Relaxed structures from a DFT study of an O vacancy near the interface of amorphous Al2O3 on amorphous SiO2

They can include metastable forms and reference structures, such as a clean host or a free molecule. Learned potentials proposed many of the starting structures, and made any amorphous part.

A periodic cell (Al104O295Si70), relaxed in HSE06:
469
Lattice="11 11 0 -11 11 0 0 0 24.3453" pbc="T T T"
Al 2.375 19.425 0.049
Al 2.504 2.929 0.15
Al 2.37 8.434 0.055
Al -5.644 12.019 0.13
Al 5.346 12.01 0.132
O 2.879 6.341 0.214
Al 2.497 13.925 0.157
O 2.872 17.354 0.219
Si -3.882 7.426 0.265
Si 7.113 7.426 0.253
O 4.174 8.716 0.344
O 1.049 1.974 0.367
Si -2.114 5.161 0.421
O -6.821 8.719 0.364
O 1.043 12.971 0.395
Si -2.104 16.175 0.434
O -6.923 13.177 0.519
O 4.071 13.175 0.517
O -8.625 10.305 0.58
O 2.372 10.298 0.625
Al -4.998 15.832 0.599
Al 5.988 15.832 0.596
Al -10.123 11.233 0.735
Al -0.488 2.816 0.846
Al 0.871 11.231 0.782
Al -0.486 13.829 0.874
O -3.363 4.36 1.147
O -4.941 6.554 1.191
O 6.062 6.555 1.189
Al -1.158 7.761 1.235
O 8.065 8.328 1.249
O -1.545 12.547 1.21
O 9.442 12.54 1.174
O -3.349 15.372 1.164
Al -1.173 18.797 1.248
O -2.913 8.313 1.26
Al -7.177 10.041 1.6
Al 3.842 10 1.627
O -1.457 6.038 1.65
O 1.865 8.001 1.704
O -5.863 11.21 1.735
O 5.128 11.205 1.74
O -1.447 17.067 1.655
O 1.833 19.012 1.692
O 2.644 3.726 1.77
O 2.636 14.719 1.778
Al 2.384 6.32 1.942
Al 2.378 17.342 1.951
O -5.559 15.121 2.089
O 5.432 15.113 2.084
Al -6.827 13.966 2.188
Al 4.165 13.957 2.19
O -0.075 3.551 2.395
O -0.09 14.583 2.42
O -10.371 10.884 2.481
O 0.608 10.871 2.527
O -0.485 8.531 2.599
Al -2.493 12.275 2.586
Al 8.501 12.266 2.555
O -0.523 19.581 2.619
Al -3.593 9.106 2.84
Al 7.358 9.103 2.822
O -3.511 10.848 2.783
O 7.481 10.843 2.787
Al -5.568 6.782 2.929
Al 5.422 6.792 2.922
O 5.734 8.496 2.906
Al 1.252 9.199 2.88
Al 1.241 20.208 2.875
Al -3.875 4.113 2.999
Al -0.682 5.145 2.996
O 1.186 5.544 2.959
O -5.192 8.463 2.967
Al -3.866 15.126 3.009
Al -0.677 16.196 3.015
O 1.193 16.559 2.977
O -3.91 13.286 3.106
O 7.083 13.274 3.098
Al 1.522 3.703 3.198
O 3.682 6.44 3.194
O -7.934 9.888 3.17
O 3.056 9.881 3.189
Al 1.515 14.7 3.2
O 3.685 17.449 3.192
Al -5.074 11.876 3.261
Al 5.916 11.873 3.264
O -6.574 13.006 3.634
O 4.412 13.004 3.641
O -2.244 4.374 3.688
O -2.242 15.424 3.702
Al 0.34 0.902 3.89
O 1.675 2.018 3.88
O -4.638 5.611 3.932
Al 0.317 11.891 3.941
O 9.612 12.365 3.938
O 1.658 13.006 3.881
O -4.639 16.633 3.939
O -1.41 12.354 3.988
O 8.284 8.327 4.07
O -2.613 8.403 4.093
O -0.851 6.274 4.319
Al -0.812 8.001 4.331
O 2.772 4.078 4.436
O 2.753 15.079 4.446
O -0.848 17.317 4.356
Al -0.846 19.073 4.364
O 0.964 8.556 4.519
O 0.996 19.543 4.498
Al -7.137 10.284 4.678
Al 3.848 10.295 4.692
O -5.452 10.833 4.673
O 5.533 10.842 4.683
Al 3.03 5.761 4.786
Al 3.021 16.766 4.784
Al -7.835 13.346 4.986
Al 3.142 13.347 4.992
Al -1.876 5.199 5.343
Al -1.887 16.211 5.35
Al -1.593 2.414 5.351
O -0.139 3.375 5.365
O -10.693 10.954 5.415
Al -1.598 13.352 5.439
O -0.107 14.243 5.446
O 0.239 10.901 5.469
O -7.451 8.808 5.617
O 3.54 8.808 5.615
O -7.979 11.547 5.599
O 2.977 11.542 5.604
O 4.399 5.709 5.835
Al -4.787 5.94 5.761
Al -3.119 8.214 5.8
Al 7.845 8.218 5.791
O 4.398 16.711 5.826
Al -4.793 16.937 5.768
O -2.635 3.657 6.05
O -3.008 6.393 6.007
Al 1.857 8.333 5.973
Al 1.853 19.331 5.97
O 1.992 6.594 6.127
O 6.079 7.724 6.149
O -3.032 10.033 6.116
O 7.948 10.028 6.119
O -2.625 14.645 6.06
O -3.001 17.396 6.064
O 1.988 17.59 6.141
O -4.903 7.731 6.156
O -1.167 8.347 6.186
Al -4.501 11.027 6.22
Al 6.481 11.032 6.234
Al 9.695 10.468 6.319
Al -1.312 10.413 6.452
Al -9.383 11.158 6.574
Al 1.585 11.151 6.597
O -4.439 12.667 6.584
O 6.547 12.666 6.62
O -0.709 5.489 6.723
O 9.5 12.259 6.663
O -7.476 13.967 6.688
O 3.515 13.961 6.692
O -0.715 16.417 6.736
O -1.523 12.214 6.767
Al -6.277 8.528 6.885
Al 4.705 8.515 6.884
Al -0.029 3.933 6.999
Al -0.019 14.867 7.046
O -4.905 15.588 7.021
O 6.092 15.589 7.014
Al -3.895 14.161 7.149
Al 7.11 14.168 7.147
Al 4.333 4.545 7.274
O -5.406 9.997 7.259
O 5.566 9.989 7.253
Al 4.333 15.543 7.266
O -9.307 9.52 7.351
O 1.685 9.513 7.357
Al -1.189 6.912 7.618
O 1.269 1.461 7.682
O 1.535 4.234 7.669
O 1.263 12.447 7.721
O 1.537 15.214 7.707
Al 1.834 5.942 7.842
Al 1.833 16.925 7.843
Al -1.233 17.719 7.754
O 10.093 10.484 8.089
Al 2.502 2.809 8.235
O -0.881 10.46 8.195
Al -0.502 1.305 8.271
O -0.882 3.101 8.338
O 3.534 5.864 8.338
Al -0.495 12.283 8.349
Al 2.523 13.8 8.264
O 3.532 16.855 8.338
O -0.885 14.076 8.402
O 0.46 6.961 8.461
O -2.245 8.113 8.52
O -7.002 8.739 8.52
O 3.984 8.726 8.521
O 0.432 17.884 8.5
O -2.244 19.061 8.47
O -2.285 5.694 8.746
O -2.315 16.642 8.813
O 7.362 14.299 8.946
Al -8.567 9.376 9.008
Al 2.424 9.371 9.02
Al -5.297 9.597 8.998
Al 5.689 9.583 8.991
O -3.662 14.27 8.957
O -6.753 14.615 8.979
O 4.254 14.604 8.976
Al 8.926 9.691 9.129
Al -2.077 9.701 9.234
Al -2.016 4.042 9.32
O -3.688 10.379 9.327
O 7.307 10.351 9.288
Al -3.258 6.99 9.409
Al -2.042 14.977 9.384
Al -3.281 17.989 9.428
O -4.78 7.906 9.62
O 6.205 7.899 9.628
O -5.951 11.104 9.719
O 5.046 11.082 9.722
Al -5.184 14.635 9.842
Al 5.837 14.637 9.83
O 1.927 2.716 9.926
O -8.577 10.845 9.963
O 2.425 10.839 9.981
O 1.941 13.703 9.956
O -0.173 1.012 10.116
Al 3.708 5.318 10.125
Al 3.72 16.314 10.127
O 1.749 5.438 10.167
Al 0.675 6.863 10.24
O -0.166 12.008 10.187
O 1.773 16.425 10.199
O 1.892 8.194 10.307
Al 0.696 17.844 10.275
O 1.899 19.187 10.29
O -5.385 16.279 10.397
O 5.617 16.277 10.387
Al -4.34 11.631 10.516
Al 6.662 11.606 10.499
O 9.532 9.834 10.736
O -1.496 9.859 10.844
Al -9.435 12.223 10.785
Al 1.579 12.216 10.825
O -1.213 4.141 10.864
O -2.71 12.218 10.904
O 8.288 12.181 10.877
O -1.244 15.121 10.918
O -3.222 6.729 11.137
O 3.997 6.847 11.125
Al -6.985 10.815 11.107
Al 4.02 10.804 11.12
Si 9.651 11.374 11.132
O -5.086 13.398 11.115
O 5.915 13.383 11.093
O 4.009 17.851 11.114
Al -5.14 6.954 11.215
Al 5.847 6.953 11.235
O -0.684 7.236 11.184
Si -1.358 11.404 11.206
O -3.227 17.736 11.151
O -0.682 18.222 11.19
Al 1.512 3.938 11.265
Al 1.543 14.929 11.295
Si 2.924 7.959 11.621
Si 2.936 18.961 11.605
O 3.315 4.135 11.679
O 3.342 15.129 11.692
O -7.317 9.304 11.864
O 3.683 9.296 11.881
O -5.199 10.907 11.941
O 5.808 10.897 11.939
Si -1.948 7.047 12.146
O -7.927 11.96 12.063
O 3.083 11.955 12.08
O 0.925 2.336 12.16
O -3.409 3.959 12.191
O 0.94 13.34 12.201
Si -1.946 18.056 12.153
O -3.419 14.967 12.272
Si -1.828 4.26 12.357
Si -1.838 15.27 12.414
O 0.901 4.923 12.601
O 10.187 11.57 12.645
Si -4.578 13.945 12.614
Si 6.441 13.941 12.581
O 0.919 15.921 12.62
O -0.836 11.614 12.718
O 1.993 18.345 12.743
O 1.985 7.348 12.762
O -4.986 7.747 12.778
O 6.015 7.753 12.792
O -1.743 5.714 13.03
O -1.744 16.737 13.057
O -2.416 19.236 13.145
O -2.421 8.212 13.155
Si -0.238 1.957 13.265
Si 3.69 4.007 13.276
Si -0.22 12.991 13.319
O -5.707 14.846 13.339
O 5.33 14.849 13.331
Si 3.726 15.014 13.285
O -1.291 3.145 13.36
O -1.268 14.182 13.429
Si -4.916 11.226 13.501
Si 6.103 11.232 13.494
O -4.155 12.671 13.517
O 6.87 12.674 13.491
Si 1.633 5.959 13.561
Si 1.657 16.963 13.567
Si -7.768 12.085 13.694
Si 3.253 12.095 13.71
Si -3.922 8.39 13.791
Si 7.087 8.401 13.795
O 3.062 5.29 14.04
O -7.902 13.669 13.993
O 3.132 13.679 14.007
O 3.093 16.302 14.041
O -4.108 9.996 14.108
O 6.905 10.005 14.113
O -6.356 11.482 14.183
O 4.67 11.493 14.187
O -8.871 11.19 14.444
O 2.152 11.203 14.466
O 0.121 1.69 14.805
O 0.676 6.396 14.763
O 0.705 17.406 14.77
O 0.161 12.723 14.852
O -3.987 7.71 15.254
O 7.034 7.717 15.257
Si -9.947 11.628 15.571
Si 1.076 11.631 15.598
O 0.264 10.375 16.148
Si -0.013 6.528 16.197
Si 0.001 17.525 16.2
O 0.259 21.375 16.152
O -1.193 5.443 16.441
O -0.647 8.002 16.422
O -1.184 16.445 16.44
O -0.636 18.997 16.426
Si -4.141 7.837 16.848
Si 6.865 7.838 16.85
O 1.84 12.33 16.809
O -9.184 12.36 16.764
Si -0.305 9.344 17.25
O 1.144 6.303 17.287
O -5.601 7.285 17.265
O 5.401 7.286 17.253
O -3.908 9.415 17.285
O 7.091 9.414 17.295
O 1.154 17.287 17.291
Si -0.305 20.341 17.254
O -3.201 6.728 17.552
O -2.845 12.189 17.582
O 8.156 12.186 17.584
O -3.198 17.726 17.555
O 1.704 3.77 17.671
Si -2.159 5.522 17.747
O 1.706 14.752 17.692
Si -2.149 16.525 17.748
O -2.808 4.017 17.929
O -7.798 8.307 17.927
O 3.213 8.331 17.927
O -2.792 15.018 17.937
O -1.556 9.981 18.024
O 9.443 9.976 18.027
Si -3.038 10.589 18.05
Si 1.865 2.237 18.093
Si 7.964 10.588 18.056
Si 1.876 13.224 18.127
Si 1.856 5.258 18.264
O 3.414 5.699 18.29
Si -6.782 7.104 18.314
Si 4.219 7.115 18.304
Si 1.863 16.245 18.273
O 3.423 16.682 18.299
O 0.719 8.994 18.432
O 0.717 19.993 18.439
Si -2.98 13.523 18.567
Si 8.01 13.523 18.563
O -7.703 13.01 18.812
O 3.307 13.006 18.85
O -1.261 6.061 18.989
Si -8.791 8.996 18.988
Si 2.208 8.996 18.992
O -1.249 17.07 18.988
O 0.747 1.714 19.164
O -8.356 10.512 19.212
O 0.759 12.703 19.2
O -4.463 13.295 19.211
O 6.524 13.288 19.199
O 2.628 10.51 19.256
O -3.725 10.768 19.517
O 7.286 10.772 19.528
O 1.103 5.251 19.707
O 1.111 16.252 19.716
O -1.948 2.442 19.824
O -1.934 13.428 19.825
O -6.287 7.264 19.864
O 4.721 7.266 19.854
Si -7.671 11.793 19.881
Si 3.334 11.785 19.914
Si -4.661 11.956 20.123
Si 6.338 11.956 20.124
O -6.168 11.43 20.201
O 4.838 11.405 20.208
Si -0.341 5.743 20.282
O 2.339 8.113 20.344
Si -0.336 16.743 20.285
O 2.34 19.137 20.355
Si 0.794 1.404 20.769
Si 0.808 12.398 20.807
O -1.286 4.705 21.073
Si -7.34 7.532 21.075
Si 3.668 7.527 21.064
O -8.623 12.22 21.144
O -1.285 15.698 21.059
Si -1.417 3.132 21.204
O 2.393 12.224 21.182
Si -1.413 14.128 21.204
O -0.056 0.132 21.253
O -0.026 11.121 21.305
O -0.029 6.839 21.392
O -0.028 17.823 21.412
O 0.09 2.629 21.538
O -4.351 12.319 21.635
O 6.636 12.348 21.631
O 0.088 13.624 21.56
O 3.385 6.21 21.938
O 3.363 17.212 21.941
O 4.299 8.649 22.038
O -6.696 8.638 22.059
O -1.076 8.986 22.137
O -1.069 19.987 22.099
O -2.414 2.809 22.426
O -2.422 13.821 22.42
Si 10.102 10.526 22.512
Si 0.004 7.874 22.618
Si -0.885 10.521 22.556
Si -0.001 18.882 22.617
O 8.658 11.207 22.721
O -2.32 11.224 22.752
Si -3.281 12.509 22.808
Si 7.712 12.504 22.805
O 1.513 8.354 22.932
O 1.512 19.349 22.93
O 2.504 4.078 23.25
Si 3.436 5.376 23.317
Si 5.042 9.16 23.341
O 2.485 15.084 23.266
Si 3.419 16.381 23.322
Si -5.954 9.162 23.359
O -5.887 10.732 23.381
O 5.119 10.73 23.373
O -4.541 8.381 23.531
O 6.449 8.366 23.509
O -6.034 15.921 23.616
O 4.949 15.926 23.616
O -3.012 6.24 23.894
O -3.009 17.238 23.896
O -0.152 21.552 23.922
O -0.152 10.53 23.975
O -0.524 7.366 24.058
O -0.546 18.412 24.065
O -1.014 4.177 24.226
O -4.123 12.747 24.16
O 6.873 12.731 24.162
O -1.008 15.184 24.242

A periodic cell (Al104O295Si70, charge -1, net moment 1 μB), relaxed in HSE06:
469
Lattice="11 11 0 -11 11 0 0 0 24.3453" pbc="T T T"
Al 2.313 8.73 0.031
Al 2.362 19.429 0.047
Al 2.5 2.895 0.11
Al -5.627 12.015 0.131
Al 5.286 12.003 0.15
Si 7.089 7.413 0.188
Al 2.481 13.964 0.186
O 2.853 17.363 0.227
O 1.019 1.966 0.321
O 2.981 6.123 0.277
Si -3.883 7.43 0.265
O 4.132 8.684 0.25
Si -2.128 5.163 0.416
O -6.831 8.72 0.361
O 1.032 13.011 0.435
O -6.925 13.147 0.494
Si -2.105 16.188 0.455
O -8.626 10.311 0.566
O 4.042 13.2 0.555
Al -4.998 15.808 0.571
Al 5.97 15.828 0.602
O 2.487 10.398 0.7
Al -10.127 11.233 0.723
Al -0.503 2.82 0.827
Al 0.956 11.282 0.843
Al -0.5 13.859 0.923
O -3.378 4.364 1.143
O 6.042 6.553 1.14
O -4.942 6.555 1.183
Al -1.154 7.762 1.226
O 8.02 8.35 1.177
O -1.545 12.561 1.242
O 9.392 12.574 1.151
O -3.353 15.386 1.178
Al -1.207 18.811 1.234
O -2.909 8.326 1.25
O -1.47 6.043 1.643
O 1.864 8.042 1.613
Al -7.175 10.053 1.594
O 2.611 3.642 1.745
O -5.847 11.208 1.735
O -1.474 17.09 1.682
O 1.794 19.018 1.677
Al 4.072 9.786 1.759
O 5.138 11.207 1.755
O 2.595 14.756 1.806
Al 2.364 6.351 1.883
O -5.585 15.107 2.05
Al 2.347 17.355 1.967
O 5.415 15.125 2.096
Al -6.843 13.943 2.161
Al 4.125 13.994 2.226
O -0.091 3.556 2.376
O -10.373 10.903 2.466
O -0.133 14.636 2.46
O -0.474 8.534 2.584
O 5.561 8.618 2.631
O 0.639 10.883 2.56
Al -2.498 12.316 2.622
Al 8.486 12.295 2.554
O -0.574 19.63 2.586
Al 7.277 9.158 2.698
Al 5.349 6.835 2.835
Al -3.59 9.128 2.837
O -3.496 10.873 2.818
O 7.46 10.878 2.769
O 1.182 5.555 2.914
Al -5.571 6.797 2.919
O -5.184 8.475 2.938
Al 1.274 9.194 2.874
Al 1.226 20.224 2.856
Al -3.885 4.134 3.007
Al -0.687 5.149 2.984
Al -3.902 15.161 3.011
O 1.158 16.603 3.024
O -3.927 13.312 3.11
O 7.068 13.297 3.123
Al -0.737 16.239 3.095
Al 1.514 3.695 3.162
O 3.628 6.516 3.177
O 3.068 9.836 3.215
O -7.946 9.887 3.15
Al 1.47 14.762 3.249
O 3.682 17.47 3.177
Al -5.089 11.889 3.279
Al 5.893 11.904 3.276
O -6.584 13.012 3.622
O -2.248 4.386 3.679
O 4.376 13.007 3.655
O -2.305 15.474 3.763
Al 0.341 0.896 3.896
O 1.658 2.025 3.876
O -4.636 5.633 3.923
O 9.613 12.375 3.921
O -4.737 16.685 3.86
O 8.105 8.328 3.961
Al 0.302 11.888 3.961
O -1.386 12.448 4.008
O 1.573 13.078 3.981
O -2.611 8.416 4.086
O -0.846 6.274 4.311
Al -0.818 8.003 4.323
Al -0.881 19.175 4.339
O 2.75 4.093 4.398
O 2.792 15.104 4.417
O -0.917 17.41 4.4
O 0.947 8.557 4.504
O 0.975 19.568 4.456
O -5.488 10.795 4.646
Al 2.964 5.783 4.748
Al -7.184 10.258 4.685
Al 3.809 10.326 4.721
O 5.513 10.833 4.678
Al 3.046 16.794 4.784
Al -7.851 13.356 4.97
Al 3.115 13.386 5.013
Al -1.597 2.419 5.336
Al -1.877 5.203 5.34
O -0.15 3.387 5.363
O -10.666 10.98 5.431
Al -1.589 13.513 5.423
O 0.24 10.893 5.471
O -0.214 14.601 5.466
Al -1.92 16.305 5.459
Al 7.63 8.218 5.649
O -7.537 8.807 5.644
O -7.973 11.569 5.584
O 2.953 11.582 5.619
O 3.454 8.864 5.654
Al -4.89 16.932 5.706
O 4.317 5.7 5.81
Al -4.782 5.957 5.761
Al -3.115 8.23 5.799
O 4.423 16.703 5.823
O -2.644 3.655 6.033
O -3.012 6.405 5.996
O 5.902 7.751 5.991
Al 1.785 8.356 5.992
O -3.159 17.459 5.95
Al 1.672 19.328 6.024
O 1.942 6.616 6.117
O 7.901 9.965 6.134
O -3.032 10.057 6.101
O -2.637 14.727 6.146
O 2.025 17.57 6.106
O -4.913 7.755 6.153
O -1.169 8.332 6.183
Al 9.674 10.455 6.249
Al -4.526 11.028 6.175
Al 6.463 11.017 6.245
Al -1.336 10.511 6.429
O -4.415 12.687 6.409
Al -9.357 11.189 6.59
Al 1.571 11.168 6.62
O 9.462 12.245 6.631
O 6.53 12.654 6.627
O -0.721 5.492 6.727
O -1.462 12.311 6.7
O -7.523 13.974 6.674
O 3.477 14.01 6.702
Al -6.317 8.549 6.872
Al 4.628 8.521 6.893
O -0.85 16.673 6.92
Al -0.039 3.934 7
O -4.979 15.558 6.954
O 6.118 15.587 7.005
Al -3.948 14.153 7.132
Al 7.118 14.155 7.145
Al -0.152 15.104 7.143
O -5.427 10.021 7.243
O 5.537 9.971 7.25
Al 4.282 4.547 7.25
Al 4.371 15.54 7.277
O 1.638 9.535 7.39
O -9.26 9.608 7.405
Al -0.694 18.375 7.358
Al -1.185 6.93 7.609
O 1.248 1.495 7.68
O 1.514 4.253 7.683
O 1.259 12.479 7.721
O 1.474 15.282 7.733
Al 1.821 5.96 7.826
Al 1.94 16.961 7.814
O 10.067 10.471 8.043
Al -0.522 1.288 8.243
Al 2.481 2.827 8.244
O -0.926 10.539 8.167
O -0.907 3.09 8.321
O 3.517 5.881 8.323
Al -0.498 12.356 8.326
Al 2.464 13.853 8.251
O 3.605 16.857 8.343
O -0.93 14.115 8.417
O 0.459 6.973 8.467
O -2.227 8.135 8.523
O -6.98 8.741 8.542
O 3.957 8.725 8.539
O 0.69 18.025 8.51
O -2.045 18.996 8.456
O -2.28 5.709 8.75
O -2.774 16.354 8.815
O -3.793 14.001 8.937
O 7.367 14.298 8.945
Al -8.547 9.383 9.039
Al 2.406 9.385 9.036
Al 5.708 9.537 8.977
Al -5.299 9.616 8.988
O -6.81 14.62 8.969
O 4.275 14.607 8.98
Al 8.948 9.642 9.115
Al -2.086 9.739 9.212
Al -2.017 4.05 9.314
O 7.325 10.304 9.276
O -3.693 10.414 9.298
Al -3.187 17.907 9.279
Al -3.237 7.014 9.416
Al -2.191 14.88 9.412
O 6.259 7.84 9.485
O -4.754 7.929 9.634
O 5.065 11.043 9.712
O -5.951 11.13 9.711
Al -5.229 14.605 9.823
Al 5.846 14.632 9.84
O 1.91 2.728 9.936
O -8.558 10.855 9.995
O 2.431 10.859 9.982
O 1.947 13.732 9.957
O -0.171 1.003 10.094
Al 3.706 5.334 10.121
Al 3.754 16.327 10.147
O 1.756 5.449 10.19
Al 0.685 6.872 10.246
O -0.153 12.035 10.17
O 1.837 16.44 10.235
O 1.886 8.211 10.323
Al 0.782 17.872 10.279
O -5.422 16.237 10.415
O 5.641 16.277 10.403
O 1.953 19.236 10.382
Al 6.673 11.569 10.481
Al -4.335 11.691 10.476
O 9.556 9.82 10.719
O -1.492 9.888 10.819
Al -9.434 12.227 10.782
Al 1.585 12.24 10.817
O -1.212 4.141 10.861
O 8.291 12.159 10.855
O -2.698 12.254 10.884
O -1.291 15.074 10.905
O -3.202 6.735 11.143
O 4.03 6.887 11.071
Al 5.917 6.934 11.136
Al -6.961 10.835 11.119
Al 4.026 10.806 11.111
Si 9.659 11.36 11.109
O -5.12 13.414 11.148
O 5.922 13.369 11.094
O -3.162 17.819 11.056
O 4.046 17.866 11.14
Al -5.114 6.964 11.218
O -0.666 7.24 11.204
Si -1.35 11.434 11.183
O -0.602 18.222 11.19
Al 1.514 3.942 11.278
Al 1.578 14.948 11.311
Si 2.949 7.963 11.613
O 3.304 4.141 11.71
O 3.376 15.119 11.718
Si 2.996 18.989 11.668
O -7.25 9.332 11.918
O 3.672 9.315 11.9
O -5.156 10.93 11.921
O 5.815 10.886 11.928
O -7.908 11.98 12.075
O 3.098 11.966 12.078
Si -1.911 18.076 12.094
O 0.924 2.328 12.162
O -3.402 3.943 12.191
Si -1.933 7.045 12.157
O 0.955 13.358 12.203
O -3.444 14.992 12.302
Si -1.823 4.253 12.355
Si -1.856 15.276 12.397
O 0.89 4.918 12.618
O 10.183 11.562 12.627
Si 6.454 13.918 12.581
Si -4.596 13.963 12.634
O 0.957 15.94 12.634
O 6.056 7.732 12.716
O -0.833 11.64 12.699
O 2.023 7.327 12.754
O -4.96 7.751 12.784
O 2.081 18.363 12.826
O -1.743 5.705 13.036
O -1.743 16.753 13.008
O -2.384 19.236 13.121
O -2.396 8.212 13.168
Si -0.241 1.943 13.257
Si 3.679 4.004 13.303
Si -0.22 13.015 13.306
Si 3.751 14.996 13.309
O -1.288 3.136 13.36
O -1.262 14.209 13.429
O -5.721 14.846 13.387
O 5.353 14.816 13.358
Si -4.89 11.237 13.484
Si 6.113 11.21 13.483
O 6.889 12.647 13.487
O -4.141 12.687 13.526
Si 1.634 5.957 13.564
Si 1.701 16.965 13.592
Si 7.107 8.376 13.744
Si -7.749 12.085 13.702
Si 3.265 12.082 13.708
Si -3.901 8.401 13.792
O -7.909 13.662 14.023
O 3.147 13.662 14.028
O 3.043 5.279 14.078
O -4.086 10.005 14.102
O 6.911 9.976 14.09
O 3.123 16.278 14.078
O -6.33 11.482 14.174
O 4.681 11.473 14.181
O -8.843 11.182 14.461
O 2.159 11.196 14.468
O 0.121 1.666 14.795
O 0.67 6.425 14.754
O 0.162 12.725 14.839
O 0.729 17.392 14.789
O 7.025 7.694 15.215
O -3.979 7.711 15.252
Si -9.938 11.617 15.567
Si 1.068 11.629 15.582
O 0.25 10.371 16.128
O 0.272 21.356 16.137
Si -0.023 6.533 16.186
Si 0.012 17.512 16.207
O -1.2 5.443 16.427
O -0.665 8.002 16.425
O -1.172 16.428 16.445
O -0.627 18.982 16.437
Si -4.139 7.832 16.842
Si 6.865 7.827 16.808
O 1.811 12.318 16.813
O -9.202 12.353 16.777
O 5.399 7.288 17.233
Si -0.312 9.347 17.24
Si -0.294 20.334 17.246
O 1.128 6.299 17.281
O -5.598 7.279 17.267
O -3.905 9.41 17.272
O 7.105 9.404 17.256
O 1.159 17.28 17.307
O -3.201 17.716 17.523
O -3.203 6.723 17.552
O -2.855 12.192 17.594
O 8.168 12.179 17.568
O 1.677 3.763 17.687
Si -2.162 5.514 17.736
O 1.72 14.743 17.708
Si -2.15 16.521 17.742
O -2.811 4.009 17.911
O -7.795 8.298 17.924
O 3.222 8.342 17.926
O -2.795 15.016 17.948
O -1.558 9.99 18.021
O 9.451 9.97 18.014
Si -3.045 10.586 18.042
Si 7.971 10.577 18.029
Si 1.845 2.229 18.105
Si 1.879 13.21 18.129
Si 1.845 5.258 18.259
O 3.403 5.698 18.258
Si -6.778 7.098 18.317
Si 4.219 7.111 18.287
Si 1.869 16.238 18.285
O 3.429 16.675 18.312
O 0.72 8.995 18.416
O 0.73 20.012 18.439
Si 8.01 13.515 18.547
Si -2.972 13.523 18.585
O -7.723 13.015 18.831
O 3.319 12.968 18.824
O -1.265 6.044 18.983
Si -8.778 8.999 18.986
Si 2.201 8.977 18.997
O -1.257 17.077 18.983
O 0.729 1.691 19.173
O -8.312 10.505 19.215
O 0.776 12.703 19.223
O 6.521 13.27 19.172
O 2.602 10.486 19.319
O -4.44 13.296 19.264
O -3.755 10.743 19.498
O 7.292 10.755 19.5
O 1.103 5.262 19.709
O 1.108 16.252 19.723
O -1.959 2.45 19.818
O 4.718 7.232 19.838
O -1.905 13.428 19.825
O -6.286 7.266 19.868
Si -7.676 11.802 19.903
Si 3.344 11.771 19.915
Si -4.645 11.94 20.15
Si 6.343 11.937 20.099
O 4.849 11.374 20.177
Si -0.346 5.745 20.282
O 2.324 8.05 20.321
O -6.172 11.483 20.261
Si -0.341 16.754 20.28
O 2.34 19.137 20.353
Si 0.768 1.391 20.782
Si 0.844 12.418 20.831
O -1.288 4.708 21.079
Si -7.341 7.536 21.077
Si 3.668 7.505 21.053
O -1.282 15.706 21.057
Si -1.437 3.135 21.206
O -8.652 12.199 21.157
O 2.436 12.266 21.188
Si -1.403 14.137 21.207
O -0.09 0.129 21.275
O -0.051 6.861 21.38
O 0.051 11.129 21.363
O -0.041 17.846 21.396
O 0.067 2.625 21.539
O 6.636 12.335 21.602
O 0.098 13.636 21.574
O -4.257 12.21 21.658
O 4.289 8.7 21.948
O 3.355 17.221 21.947
O 3.417 6.218 21.972
O -6.702 8.646 22.057
O -1.108 19.986 22.118
O -1.051 9.02 22.183
O -2.444 2.812 22.419
O -2.428 13.844 22.412
Si 10.066 10.524 22.536
Si 0.013 7.874 22.621
Si -0.797 10.54 22.624
Si -0.024 18.884 22.621
O 8.628 11.215 22.754
Si -3.23 12.51 22.844
Si 7.673 12.511 22.808
O 1.528 8.363 22.917
O -2.198 11.281 22.871
O 1.488 19.357 22.931
O 2.578 3.992 23.165
Si 3.497 5.301 23.308
Si 5.023 9.157 23.278
O 2.469 15.098 23.273
Si 3.405 16.394 23.332
O 6.417 8.332 23.432
Si -5.958 9.161 23.361
O -5.877 10.729 23.383
O 5.132 10.723 23.367
O -4.547 8.378 23.526
O -5.95 15.853 23.526
O 4.933 15.934 23.622
O -3.011 6.25 23.887
O -3.004 17.226 23.879
O -0.183 21.533 23.945
O -0.013 10.503 24.023
O -0.508 7.355 24.055
O 6.801 12.756 24.139
O -0.566 18.391 24.061
O -1.029 4.185 24.21
O -4.108 12.753 24.169
O -1.01 15.196 24.262
